Relaxed structures from a DFT study of In on B's site beside a vacancy of N in free-standing monolayer h-BN

They can include metastable forms and reference structures, such as a clean host or a free molecule. Learned potentials proposed many of the starting structures, and made any amorphous part.

A slab (B80InN80, charge +2, net moment 1 μB), relaxed in r2SCAN+rVV10:
161
Lattice="22.4948 0 0 -11.2474 19.4811 0 0 0 16" pbc="T T F"
B 10.005 -0.001 7.302
B 12.49 -0.001 7.296
N 10.003 1.445 7.306
N 12.493 1.445 7.3
B 11.248 2.171 7.304
N 11.248 3.614 7.33
N -1.246 16.585 7.329
N 1.247 16.585 7.324
B 0 17.311 7.304
B 2.493 17.309 7.348
N -2.487 18.755 7.342
N 0 18.755 7.282
N 2.488 18.755 7.33
B 7.523 0 7.422
B 14.974 0 7.405
N 7.516 1.445 7.429
N 14.98 1.445 7.411
B 8.76 2.17 7.366
B 13.735 2.17 7.354
N 8.755 3.614 7.388
N 13.74 3.614 7.377
B 10.003 4.338 7.367
B 12.493 4.338 7.362
N 10.001 5.782 7.405
N 12.495 5.782 7.401
B 11.248 6.507 7.42
B 13.742 6.504 7.447
B 0.001 12.977 7.437
N -2.496 14.419 7.414
N 0 14.418 7.379
N 2.496 14.419 7.408
B -3.742 15.143 7.448
B -1.246 15.141 7.369
B 1.247 15.141 7.365
B 3.743 15.143 7.438
N -3.739 16.586 7.427
N 3.74 16.586 7.414
B -2.492 17.309 7.359
B 16.212 2.171 7.531
N 16.231 3.613 7.535
B 7.513 4.339 7.467
B 14.983 4.339 7.454
N 7.506 5.78 7.483
N 14.99 5.78 7.472
B 6.262 6.501 7.548
B 8.754 6.504 7.454
B 16.234 6.501 7.537
N 6.255 7.942 7.545
N 8.752 7.946 7.49
N 11.248 7.948 7.471
N 13.743 7.946 7.486
N 16.241 7.942 7.538
B 7.504 8.668 7.525
B 10.001 8.67 7.504
B 12.494 8.67 7.503
B 14.992 8.668 7.521
N -5 10.099 7.548
N 5.001 10.099 7.55
N 14.994 10.109 7.55
B -3.748 10.817 7.536
B -1.248 10.811 7.538
B 1.249 10.811 7.538
B 3.749 10.817 7.536
N -3.746 12.257 7.499
N -1.248 12.253 7.471
N 1.249 12.253 7.47
N 3.747 12.257 7.496
B -4.994 12.98 7.524
B -2.498 12.976 7.459
B 2.498 12.976 7.455
B 4.994 12.98 7.518
N -4.991 14.422 7.516
N 4.992 14.422 7.507
B -4.979 17.307 7.524
B 4.98 17.306 7.506
N -4.965 18.754 7.521
N 4.967 18.754 7.501
B 6.285 2.171 7.552
N 6.265 3.613 7.553
B 17.468 4.34 7.644
N 5.011 5.776 7.63
N 17.485 5.776 7.616
N -3.753 7.933 7.623
N 3.754 7.933 7.63
B -2.502 8.651 7.63
B 2.503 8.651 7.634
B 5.004 8.659 7.573
B 17.492 8.659 7.568
N -2.498 10.09 7.565
N 0 10.086 7.577
N 2.499 10.09 7.566
N 7.502 10.108 7.551
N 10 10.113 7.564
N 12.496 10.113 7.564
B -6.25 10.823 7.551
B 6.251 10.823 7.551
B 8.75 10.833 7.584
B 11.248 10.838 7.605
B 13.746 10.833 7.585
N -6.247 12.265 7.563
N 6.248 12.265 7.559
N 8.751 12.277 7.646
N 13.745 12.277 7.649
B -7.495 12.99 7.629
B 7.496 12.989 7.623
B -6.238 15.141 7.61
B 6.239 15.141 7.598
N -6.226 16.584 7.639
N 6.227 16.584 7.622
N 5.045 1.444 7.7
N 17.452 1.443 7.676
B 5.029 4.34 7.662
B 3.765 6.499 7.687
B 18.731 6.499 7.676
N -1.25 7.922 7.701
N 1.251 7.922 7.704
B 0 8.65 7.663
N 11.248 12.28 7.694
B 10.001 13.002 7.727
B 12.495 13.003 7.73
N -7.49 14.429 7.681
N 7.491 14.429 7.672
B -6.188 19.475 7.687
B 6.189 19.475 7.664
N 3.778 3.613 7.822
N 18.718 3.613 7.803
N -2.51 5.771 7.795
N 2.511 5.771 7.805
B -1.256 6.49 7.802
B 1.257 6.491 7.806
N 9.998 14.446 7.848
B -8.733 15.148 7.826
B 8.734 15.147 7.817
B -7.46 17.295 7.826
B 7.461 17.295 7.808
N 7.412 18.745 7.846
B 3.835 2.178 7.879
B 18.661 2.177 7.857
B 2.545 4.349 7.908
B 19.951 4.349 7.895
N 0 5.754 7.893
N 12.497 14.446 7.852
N 8.717 16.583 7.939
N -7.411 18.745 7.869
B 0 4.337 8.043
B 11.248 15.178 7.961
N -8.716 16.583 7.952
N 2.598 1.436 8.144
N 19.898 1.436 8.123
N -1.272 3.612 8.091
N 1.273 3.613 8.1
B 1.462 2.245 8.25
B 21.033 2.244 8.237
N 11.247 16.622 8.18
B -9.949 17.303 8.226
B 9.949 17.303 8.215
B -8.608 19.43 8.181
B 8.609 19.43 8.159
N -9.78 18.705 8.485
N 9.779 18.706 8.468
In -0.001 0.543 8.718

A slab (B80InN80, charge +1), relaxed in r2SCAN+rVV10:
161
Lattice="22.4948 0 0 -11.2474 19.4811 0 0 0 16" pbc="T T F"
B 10.004 -0.001 7.302
B 12.491 -0.001 7.301
N 10.002 1.445 7.301
N 12.493 1.445 7.296
B 11.248 2.171 7.298
N 11.247 3.615 7.324
N -1.247 16.585 7.342
N 1.247 16.585 7.349
B 0 17.309 7.318
N -2.488 18.755 7.345
N 0 18.755 7.286
N 2.488 18.754 7.347
B 7.523 -0.002 7.429
N 7.516 1.445 7.434
N 14.979 1.444 7.421
B 8.762 2.171 7.366
B 13.734 2.171 7.354
N 8.755 3.615 7.391
N 13.741 3.614 7.371
B 10.003 4.34 7.369
B 12.493 4.34 7.358
N 10 5.782 7.415
N 12.495 5.782 7.401
B 11.248 6.507 7.431
B 13.74 6.506 7.45
N -2.496 14.419 7.434
N 0 14.417 7.409
B -1.248 15.141 7.39
B 1.248 15.141 7.401
N -3.74 16.586 7.442
B -2.492 17.309 7.369
B 2.492 17.308 7.379
B 3.724 19.479 7.427
B 16.21 2.171 7.544
N 16.231 3.613 7.539
B 7.515 4.34 7.481
B 14.981 4.339 7.452
N 7.506 5.78 7.506
N 14.99 5.78 7.47
B 8.756 6.506 7.478
B 16.233 6.503 7.539
N 8.752 7.946 7.527
N 11.248 7.948 7.495
N 13.743 7.947 7.496
N 16.241 7.941 7.543
B 10.001 8.671 7.542
B 12.495 8.672 7.525
B 14.99 8.668 7.532
N -3.747 12.256 7.52
N -1.249 12.252 7.499
N 1.249 12.252 7.515
B -4.996 12.98 7.546
B -2.498 12.976 7.482
B 0 12.975 7.472
B 2.497 12.976 7.509
N -4.993 14.422 7.539
N 2.496 14.418 7.457
B -3.743 15.141 7.468
B 3.742 15.14 7.495
N 3.739 16.585 7.461
B -4.98 17.305 7.542
N -4.966 18.754 7.535
N 4.966 18.753 7.539
B 6.286 2.172 7.564
N 6.265 3.614 7.569
N 17.485 5.776 7.619
B 6.263 6.503 7.582
N -3.753 7.933 7.632
N 6.255 7.941 7.591
B -2.503 8.652 7.646
B 5.006 8.661 7.625
B 7.506 8.667 7.575
B 17.489 8.66 7.576
N -5.001 10.099 7.562
N -2.499 10.089 7.584
N 0 10.085 7.61
N 2.499 10.089 7.617
N 5.001 10.099 7.612
N 7.502 10.108 7.613
N 10 10.113 7.614
N 12.495 10.113 7.597
N 14.993 10.108 7.569
B -6.251 10.824 7.57
B -3.75 10.816 7.553
B -1.25 10.812 7.564
B 1.25 10.812 7.581
B 3.75 10.816 7.596
B 6.251 10.824 7.618
B 8.752 10.833 7.646
B 13.743 10.834 7.615
N -6.248 12.265 7.587
N 3.747 12.256 7.559
N 6.248 12.264 7.632
B 4.996 12.979 7.588
N 4.991 14.421 7.575
B -6.237 15.14 7.637
B 4.979 17.305 7.557
N 5.045 1.444 7.716
N 17.45 1.444 7.703
B 5.031 4.341 7.684
B 17.465 4.34 7.651
N 5.011 5.776 7.66
B 3.767 6.5 7.721
B 18.729 6.499 7.683
N -1.251 7.921 7.72
N 1.25 7.921 7.736
N 3.754 7.933 7.675
B 0 8.65 7.692
B 2.503 8.653 7.678
B 11.248 10.836 7.65
N 8.751 12.276 7.714
N 11.248 12.279 7.746
N 13.744 12.277 7.685
B -7.497 12.987 7.66
B 7.496 12.987 7.696
N -7.491 14.429 7.714
N 7.49 14.428 7.744
B 6.236 15.139 7.667
N -6.227 16.584 7.664
N 6.226 16.583 7.684
B -6.186 19.474 7.705
B 6.186 19.474 7.703
N 3.779 3.613 7.842
N 18.717 3.613 7.817
N -2.511 5.77 7.806
N 2.511 5.771 7.833
B -1.257 6.491 7.817
B 1.257 6.491 7.832
B 10 13.001 7.789
B 12.496 13.002 7.775
B 3.838 2.178 7.897
B 18.657 2.178 7.881
B 2.546 4.35 7.929
B 19.949 4.349 7.908
N 0 5.753 7.912
N 9.998 14.446 7.908
N 12.497 14.446 7.897
B -8.735 15.146 7.864
B 8.735 15.146 7.882
B -7.459 17.293 7.854
B 7.459 17.293 7.867
N -7.41 18.745 7.894
N 7.41 18.745 7.897
B 11.248 15.175 8.01
N -8.716 16.584 7.988
N 8.716 16.584 8
N -1.273 3.612 8.106
N 1.272 3.612 8.115
B 0 4.336 8.058
N 2.6 1.438 8.162
N 19.894 1.438 8.154
N 11.248 16.624 8.225
B -8.606 19.43 8.204
B 8.606 19.43 8.203
B 1.463 2.244 8.262
B 21.031 2.245 8.256
B -9.947 17.303 8.26
B 9.948 17.303 8.265
N -9.778 18.708 8.512
N 9.778 18.709 8.513
In 0 0.547 8.714

A slab (B80InN80, net moment 1 μB), relaxed in r2SCAN+rVV10:
161
Lattice="22.4948 0 0 -11.2474 19.4811 0 0 0 16" pbc="T T F"
B 7.495 -0.002 7.124
B 9.996 0 7.113
B 12.499 0 7.117
B 15.001 -0.001 7.134
N 7.486 1.443 7.143
N 9.994 1.444 7.128
N 12.501 1.444 7.134
B 8.741 2.163 7.144
B 11.248 2.163 7.142
N 0 14.431 7.142
N 2.5 14.43 7.146
B -1.25 15.152 7.135
B 1.251 15.152 7.132
N -3.75 16.594 7.132
N -1.25 16.595 7.114
N 1.251 16.595 7.114
N 3.751 16.594 7.131
B -2.502 17.316 7.114
B 0 17.317 7.109
B 2.502 17.316 7.116
N -5 18.759 7.136
N -2.501 18.76 7.109
N 0 18.761 7.108
N 2.502 18.76 7.115
N 5 18.759 7.143
N 4.973 1.443 7.227
N 15.009 1.444 7.157
N 17.522 1.443 7.241
B 6.231 2.161 7.187
B 13.754 2.163 7.157
B 16.264 2.161 7.204
N 6.238 3.605 7.205
N 8.743 3.606 7.168
N 11.248 3.607 7.167
N 13.752 3.606 7.184
N 16.257 3.605 7.226
B 4.992 4.325 7.246
B 7.493 4.327 7.191
B 9.996 4.327 7.178
B 12.499 4.327 7.187
B 15.002 4.327 7.211
N 4.994 5.769 7.242
N 7.495 5.77 7.207
N 9.997 5.77 7.203
N 12.498 5.77 7.212
N 15 5.77 7.229
B 6.247 6.492 7.223
B 8.747 6.492 7.213
B 11.248 6.493 7.218
B 13.748 6.492 7.228
B 16.248 6.492 7.246
N 3.749 7.937 7.242
N 6.248 7.935 7.226
N 8.748 7.935 7.231
N 11.248 7.935 7.244
N 13.748 7.935 7.246
N 16.248 7.935 7.249
B -5 8.659 7.25
B 2.502 8.663 7.243
B 5.001 8.659 7.227
B 7.499 8.659 7.233
N -4.999 10.1 7.239
N -2.5 10.102 7.232
N 0 10.103 7.227
N 2.5 10.103 7.218
N 5 10.1 7.218
N 7.5 10.101 7.244
B -6.25 10.823 7.249
B -3.751 10.824 7.225
B -1.25 10.826 7.216
B 1.251 10.826 7.209
B 3.751 10.824 7.207
B 6.251 10.823 7.23
N -6.249 12.264 7.246
N -3.749 12.265 7.204
N -1.249 12.267 7.188
N 1.25 12.266 7.181
N 3.75 12.265 7.188
N 6.25 12.264 7.23
B -5 12.986 7.214
B -2.5 12.988 7.181
B 0 12.989 7.17
B 2.501 12.988 7.171
B 5.001 12.986 7.2
N -4.999 14.427 7.195
N -2.499 14.43 7.154
N 5 14.428 7.185
B -6.251 15.148 7.24
B 6.252 15.148 7.233
B -3.751 15.151 7.158
B 3.752 15.151 7.152
N -6.248 16.589 7.223
N 6.249 16.589 7.222
B -5.003 17.313 7.157
B 5.004 17.313 7.158
B -6.251 19.474 7.201
B 6.251 19.474 7.211
B 3.719 2.158 7.321
B 18.776 2.159 7.335
N 3.733 3.603 7.301
N 18.762 3.603 7.32
B 17.503 4.326 7.267
N -2.496 5.774 7.325
N 2.496 5.774 7.307
N 17.502 5.769 7.265
B -3.749 6.496 7.284
B -1.252 6.505 7.322
B 1.253 6.504 7.312
B 3.75 6.496 7.262
N -3.748 7.937 7.263
N -1.25 7.941 7.279
N 1.251 7.941 7.27
B -2.501 8.663 7.258
B 0 8.664 7.26
B 9.998 8.659 7.251
B 12.497 8.659 7.259
B 14.996 8.659 7.252
N 9.999 10.101 7.283
N 12.497 10.101 7.291
N 14.996 10.101 7.263
B 8.751 10.826 7.279
B 11.248 10.826 7.316
B 13.745 10.826 7.293
N 8.751 12.268 7.314
N 13.745 12.267 7.327
B -7.5 12.987 7.292
B 7.501 12.987 7.279
N -7.498 14.426 7.304
N 7.499 14.427 7.296
B -7.499 17.306 7.337
B 7.5 17.306 7.338
N -7.481 18.752 7.296
N 7.482 18.752 7.302
N 1.237 3.617 7.445
B -2.499 4.336 7.366
B 2.5 4.336 7.351
B 0 4.358 7.422
N 0 5.785 7.354
N 11.248 12.267 7.378
B 10.001 12.995 7.391
B 12.495 12.995 7.397
B -8.747 15.15 7.423
B 8.748 15.15 7.419
N 2.446 1.434 7.466
N 20.05 1.434 7.475
B -1.229 2.202 7.539
B 1.229 2.202 7.534
N -1.236 3.617 7.453
N 10 14.434 7.484
N 12.495 14.434 7.488
N -8.739 16.584 7.486
N 8.74 16.584 7.485
B 11.248 15.171 7.595
B -8.716 19.436 7.594
B 8.717 19.435 7.601
N 11.248 16.603 7.807
B -9.965 17.319 7.798
B 9.966 17.318 7.799
N -9.829 18.714 8.029
N 9.83 18.713 8.034
In 0.001 0.477 8.892

A slab (B80InN80, charge +1), relaxed in HSE06:
161
Lattice="22.4557 0 0 -11.2278 19.4472 0 0 0 16" pbc="T T F"
B 9.986 0 7.279
B 12.469 0 7.278
N 9.984 1.443 7.282
N 12.472 1.443 7.275
B 8.745 2.167 7.348
B 11.228 2.167 7.279
B 13.711 2.167 7.334
N 11.228 3.609 7.307
B 12.471 4.332 7.34
N -1.245 16.557 7.313
N 1.245 16.557 7.319
B -2.488 17.279 7.342
B 0 17.28 7.291
N -2.485 18.723 7.321
N 0 18.723 7.261
N 2.485 18.723 7.322
B 7.509 -0.001 7.406
B 14.947 -0.002 7.403
N 7.501 1.443 7.413
N 14.955 1.443 7.401
N 8.738 3.609 7.374
N 13.718 3.608 7.352
B 9.985 4.332 7.353
B 14.957 4.332 7.433
N 9.982 5.772 7.399
N 12.473 5.772 7.383
B 11.228 6.495 7.414
B 13.716 6.494 7.43
B 0 12.954 7.44
N -2.492 14.395 7.404
N 0 14.393 7.377
N 2.492 14.394 7.425
B -3.737 15.115 7.439
B -1.246 15.115 7.36
B 1.246 15.115 7.369
N -3.734 16.558 7.415
N 3.733 16.557 7.432
B 2.488 17.279 7.351
B 6.272 2.168 7.542
B 16.185 2.167 7.525
N 6.252 3.607 7.548
N 16.204 3.607 7.52
B 7.5 4.332 7.464
N 7.492 5.77 7.489
N 14.964 5.77 7.45
B 8.74 6.494 7.461
B 16.206 6.491 7.518
N 8.737 7.932 7.509
N 11.228 7.934 7.476
N 13.719 7.933 7.475
N 16.213 7.927 7.521
B 9.983 8.656 7.523
B 12.473 8.656 7.505
B 14.964 8.653 7.51
N -4.992 10.082 7.536
N 14.966 10.091 7.545
B -6.241 10.806 7.545
B -3.743 10.798 7.526
B -1.248 10.795 7.535
B 1.247 10.795 7.549
N -3.741 12.236 7.491
N -1.247 12.231 7.468
N 1.246 12.231 7.481
N 3.74 12.236 7.528
B -4.988 12.958 7.518
B -2.494 12.955 7.452
B 2.493 12.955 7.476
N -4.984 14.397 7.511
N 4.983 14.397 7.545
B 3.737 15.115 7.464
B -4.972 17.276 7.515
B 4.972 17.275 7.531
N -4.959 18.722 7.509
N 4.959 18.721 7.514
B 17.437 4.332 7.632
N 5.001 5.766 7.638
N 17.456 5.766 7.599
B 6.251 6.491 7.561
N -3.747 7.92 7.609
N 3.747 7.92 7.648
N 6.243 7.927 7.57
B -2.499 8.639 7.62
B 2.499 8.639 7.648
B 4.997 8.646 7.6
B 17.459 8.646 7.553
B 7.492 8.652 7.554
N -2.495 10.073 7.557
N 0 10.069 7.58
N 2.494 10.073 7.586
N 4.992 10.082 7.584
N 7.489 10.09 7.591
N 9.982 10.095 7.595
N 12.473 10.095 7.576
B 3.743 10.798 7.565
B 6.24 10.805 7.593
B 8.736 10.815 7.625
B 11.228 10.817 7.631
B 13.719 10.815 7.592
N -6.238 12.244 7.561
N 6.237 12.243 7.606
B -7.484 12.965 7.635
B 4.987 12.957 7.558
B -6.227 15.114 7.611
B 6.226 15.113 7.642
N -6.217 16.555 7.638
N 5.032 1.442 7.692
N 17.424 1.442 7.683
B 5.02 4.333 7.661
B 3.759 6.489 7.696
B 18.697 6.489 7.662
N -1.249 7.909 7.694
N 1.248 7.909 7.708
B 0 8.636 7.663
N 8.735 12.255 7.694
N 11.228 12.258 7.728
N 13.72 12.256 7.663
B 7.483 12.964 7.673
N -7.479 14.404 7.69
N 7.477 14.403 7.722
N 6.216 16.555 7.661
B -6.178 19.441 7.679
B 6.177 19.44 7.681
N 3.769 3.606 7.816
N 18.687 3.606 7.798
N -2.506 5.762 7.784
N 2.506 5.762 7.806
B -1.255 6.482 7.793
B 1.255 6.482 7.805
B 9.982 12.979 7.771
B 12.474 12.979 7.756
B -8.72 15.119 7.844
B -7.447 17.263 7.832
B 7.446 17.263 7.849
B 3.824 2.173 7.871
B 18.631 2.173 7.862
B 2.539 4.343 7.901
B 19.916 4.343 7.886
N -0.001 5.746 7.885
N 9.981 14.421 7.894
N 12.475 14.421 7.88
B 8.719 15.118 7.865
N -7.399 18.713 7.868
N 7.398 18.713 7.877
B -0.001 4.333 8.032
B 11.228 15.149 7.999
N -8.701 16.554 7.971
N 8.7 16.554 7.987
N 2.586 1.435 8.135
N 19.869 1.436 8.135
N -1.269 3.609 8.082
N 1.268 3.609 8.087
B 1.452 2.243 8.232
B 21.002 2.244 8.231
N 11.228 16.594 8.222
B -8.592 19.395 8.187
B 8.592 19.395 8.192
B -9.927 17.269 8.256
B 9.928 17.269 8.263
N -9.753 18.671 8.518
N 9.753 18.672 8.522
In 0.001 0.523 8.739

A slab (B80InN80, net moment 1 μB), relaxed in HSE06:
161
Lattice="22.4557 0 0 -11.2278 19.4472 0 0 0 16" pbc="T T F"
B 12.478 0 7.047
N -2.498 14.406 7.047
N 0 14.407 7.035
B -1.25 15.127 7.028
B 1.25 15.127 7.042
N -1.25 16.568 7.018
N 1.25 16.568 7.024
B -2.5 17.287 7.041
B 0 17.288 7.019
B 2.5 17.286 7.048
N 0 18.729 7.029
N 2.5 18.728 7.049
B 7.478 0 7.109
B 9.977 0.001 7.054
B 14.978 -0.001 7.091
N 9.975 1.442 7.09
N 12.48 1.442 7.076
N 14.987 1.441 7.114
B 8.723 2.159 7.141
B 11.228 2.16 7.101
B 13.733 2.159 7.107
N 11.228 3.6 7.145
N 13.73 3.6 7.14
N -2.496 10.085 7.134
B -3.746 10.806 7.129
B -1.249 10.807 7.119
N -3.745 12.245 7.103
N -1.248 12.246 7.075
N 1.248 12.246 7.103
B -4.994 12.965 7.143
B -2.498 12.966 7.071
B 0 12.967 7.067
B 2.498 12.966 7.117
N -4.994 14.404 7.135
N 2.497 14.406 7.08
B -3.748 15.126 7.079
B 3.747 15.125 7.115
N -3.748 16.567 7.07
N 3.748 16.566 7.088
B -4.999 17.285 7.138
B 4.998 17.283 7.148
N -4.996 18.728 7.138
N -2.5 18.729 7.055
N 4.996 18.727 7.128
N 7.469 1.442 7.151
N 17.498 1.44 7.241
B 6.216 2.157 7.229
B 16.241 2.157 7.178
N 8.727 3.6 7.189
N 16.231 3.598 7.192
B 7.479 4.318 7.243
B 9.978 4.319 7.187
B 12.478 4.319 7.159
B 14.978 4.318 7.17
B 17.476 4.317 7.237
N 9.979 5.759 7.232
N 12.477 5.759 7.198
N 14.975 5.759 7.188
N 17.472 5.758 7.22
B -3.742 6.485 7.234
B 11.228 6.48 7.235
B 13.725 6.481 7.204
B 16.221 6.48 7.198
N -3.742 7.923 7.193
N -1.248 7.929 7.228
N 13.724 7.921 7.234
N 16.219 7.921 7.195
B -4.991 8.644 7.18
B -2.497 8.648 7.183
B 14.97 8.643 7.22
B 0 8.65 7.217
N -4.992 10.083 7.16
N 0 10.087 7.156
N 2.496 10.086 7.203
N 14.969 10.083 7.237
B 1.249 10.807 7.152
B 3.745 10.806 7.214
B 16.215 10.805 7.197
N -6.24 12.244 7.201
N 3.744 12.244 7.175
B 4.993 12.964 7.214
N 4.993 14.403 7.187
B -6.243 15.123 7.225
N -6.241 16.562 7.229
N 6.24 16.561 7.248
B -6.244 19.442 7.241
B 6.245 19.44 7.221
N 4.959 1.441 7.281
B 18.752 2.153 7.345
N 6.225 3.599 7.266
N 18.732 3.595 7.31
B 4.981 4.317 7.319
N -2.491 5.765 7.295
N 4.984 5.758 7.321
N 7.481 5.759 7.275
B -1.25 6.495 7.296
B 1.25 6.495 7.333
B 3.742 6.485 7.326
B 6.236 6.48 7.302
B 8.732 6.48 7.27
N 1.248 7.929 7.267
N 3.742 7.924 7.293
N 6.236 7.921 7.306
N 8.732 7.92 7.303
N 11.228 7.92 7.279
B 2.497 8.649 7.255
B 4.991 8.644 7.289
B 7.486 8.643 7.312
B 9.981 8.643 7.313
B 12.476 8.643 7.278
N 4.991 10.083 7.265
N 7.486 10.083 7.325
N 12.475 10.083 7.325
B 6.24 10.804 7.292
B 13.721 10.807 7.303
N 6.239 12.243 7.282
N 13.721 12.246 7.349
B 7.487 12.964 7.347
B 14.968 12.965 7.288
N -7.487 14.402 7.316
B 6.242 15.122 7.264
N 7.471 18.72 7.346
B 3.704 2.154 7.388
N 3.724 3.596 7.374
B -2.493 4.329 7.358
B 2.493 4.329 7.411
B -0.001 4.354 7.444
N 0 5.778 7.36
N 2.491 5.766 7.362
N 9.981 10.082 7.358
B 8.735 10.806 7.361
B 11.229 10.806 7.377
N 8.735 12.245 7.398
N 11.229 12.244 7.448
B 12.474 12.972 7.45
N 7.486 14.401 7.358
B -7.487 17.277 7.382
B 7.487 17.276 7.388
N -7.471 18.721 7.356
N 2.429 1.433 7.534
N 20.026 1.433 7.511
N -1.233 3.613 7.465
N 1.232 3.612 7.491
B 9.983 12.971 7.472
N 12.474 14.409 7.55
B -8.731 15.123 7.469
B 8.732 15.123 7.492
N -8.723 16.554 7.547
B -1.21 2.199 7.567
B 1.208 2.199 7.584
N 9.983 14.408 7.565
N 8.724 16.554 7.556
B 11.229 15.144 7.67
B -8.703 19.403 7.668
B 8.704 19.404 7.653
N 11.228 16.575 7.884
B -9.944 17.286 7.874
B 9.946 17.287 7.873
N -9.805 18.677 8.12
N 9.806 18.68 8.108
In -0.003 0.454 8.982

A slab (B80InN80, charge -1), relaxed in r2SCAN+rVV10:
161
Lattice="22.4948 0 0 -11.2474 19.4811 0 0 0 16" pbc="T T F"
B 9.989 -0.001 6.918
B 12.506 -0.001 6.924
N 9.988 1.442 6.944
N 12.508 1.442 6.947
N -2.503 14.436 6.929
N 0 14.438 6.924
B -3.759 15.157 6.945
B -1.253 15.158 6.913
B 1.254 15.158 6.928
N -3.76 16.598 6.924
N -1.253 16.601 6.897
N 1.254 16.601 6.91
B -2.511 17.32 6.906
B 0 17.32 6.901
B 2.511 17.32 6.927
N -5.022 18.761 6.949
N -2.512 18.763 6.91
N 0 18.763 6.907
N 2.513 18.763 6.926
B -3.775 19.479 6.937
N 4.929 1.441 7.044
N 7.464 1.442 6.967
N 15.032 1.441 6.975
B 6.192 2.153 7.017
B 8.723 2.156 6.972
B 11.248 2.158 6.962
B 13.772 2.156 6.975
B 16.304 2.152 7.02
N 6.219 3.599 7.045
N 8.733 3.6 7.009
N 11.248 3.601 6.997
N 13.762 3.6 7.005
N 16.277 3.598 7.039
B 7.476 4.316 7.041
B 9.99 4.318 7.021
B 12.505 4.318 7.017
B 15.02 4.316 7.031
N -4.998 10.101 7.038
N -2.5 10.111 7.015
N 0 10.115 7.021
N 2.501 10.111 7.043
B -3.752 10.829 7.011
B -1.251 10.833 6.999
B 1.251 10.833 7.014
N -3.752 12.27 6.984
N -1.251 12.275 6.963
N 1.251 12.275 6.98
N 3.752 12.27 7.029
B -5.005 12.991 7.011
B -2.503 12.995 6.956
B 0 12.996 6.954
B 2.504 12.995 6.988
N -5.005 14.431 6.992
N 2.504 14.436 6.96
N 5.004 14.431 7.042
B 3.759 15.157 6.984
N -6.261 16.593 7.041
N 3.76 16.598 6.958
B -5.021 17.318 6.964
B 5.021 17.317 6.999
N 5.022 18.761 6.974
B -6.291 19.474 7.018
B 3.776 19.478 6.954
B 6.292 19.473 7.038
N 17.567 1.441 7.052
B 3.639 2.144 7.116
B 18.858 2.143 7.12
N 3.707 3.596 7.113
N 18.789 3.595 7.107
B -2.469 4.325 7.149
B 4.964 4.312 7.083
B 17.532 4.312 7.072
N -2.487 5.778 7.12
N 0 5.808 7.149
N 2.488 5.778 7.132
N 4.982 5.763 7.093
N 7.486 5.762 7.07
N 9.994 5.762 7.058
N 12.502 5.762 7.051
N 15.009 5.762 7.052
N 17.513 5.762 7.073
B -3.736 6.491 7.085
B -1.249 6.513 7.118
B 1.25 6.513 7.126
B 3.737 6.492 7.106
B 6.235 6.483 7.087
B 8.74 6.483 7.08
B 11.248 6.483 7.074
B 13.755 6.483 7.064
B 16.261 6.483 7.063
N -3.745 7.939 7.061
N 3.745 7.939 7.09
N 6.243 7.929 7.099
N 8.745 7.927 7.113
N 11.248 7.926 7.114
N 13.751 7.927 7.091
N 16.253 7.929 7.066
N -1.25 7.955 7.076
N 1.25 7.955 7.087
B -4.995 8.657 7.055
B -2.5 8.668 7.051
B 0 8.673 7.062
B 2.5 8.668 7.074
B 4.996 8.657 7.091
B 7.495 8.652 7.117
B 9.996 8.65 7.137
B 12.499 8.651 7.124
B 15.001 8.652 7.085
N 4.998 10.101 7.083
N 7.498 10.095 7.138
N 14.997 10.095 7.099
B -6.25 10.822 7.066
B 3.752 10.829 7.052
B 6.25 10.822 7.112
N -6.251 12.263 7.063
N 6.25 12.263 7.114
B 5.005 12.991 7.061
B 14.992 12.988 7.134
N -7.502 14.425 7.146
B -6.261 15.154 7.058
B 6.26 15.154 7.104
N 6.261 16.592 7.082
N -7.518 18.756 7.113
N 7.518 18.755 7.136
N 2.353 1.434 7.213
N 20.144 1.434 7.219
B -1.055 2.178 7.25
B 1.056 2.178 7.249
N -1.216 3.623 7.203
N 1.217 3.624 7.206
B 2.47 4.325 7.156
B 0 4.374 7.19
N 9.998 10.092 7.183
N 12.498 10.092 7.168
B 8.749 10.821 7.183
B 11.248 10.82 7.212
B 13.746 10.821 7.153
N 8.75 12.26 7.225
N 13.745 12.261 7.192
B 7.503 12.988 7.177
N 7.502 14.424 7.189
B -7.521 17.315 7.166
B 7.522 17.315 7.197
N 11.248 12.257 7.284
B 10.001 12.992 7.303
B 12.495 12.992 7.286
B 8.753 15.154 7.315
B 13.742 15.154 7.286
N -8.748 16.581 7.335
N 10 14.425 7.395
N 12.496 14.425 7.378
N 8.75 16.581 7.361
B -8.788 19.444 7.399
B 8.791 19.444 7.413
B 11.249 15.171 7.499
N 11.25 16.591 7.705
B -9.974 17.335 7.667
B 9.978 17.336 7.679
N -9.87 18.72 7.884
N 9.875 18.722 7.893
In 0.007 0.42 9.103
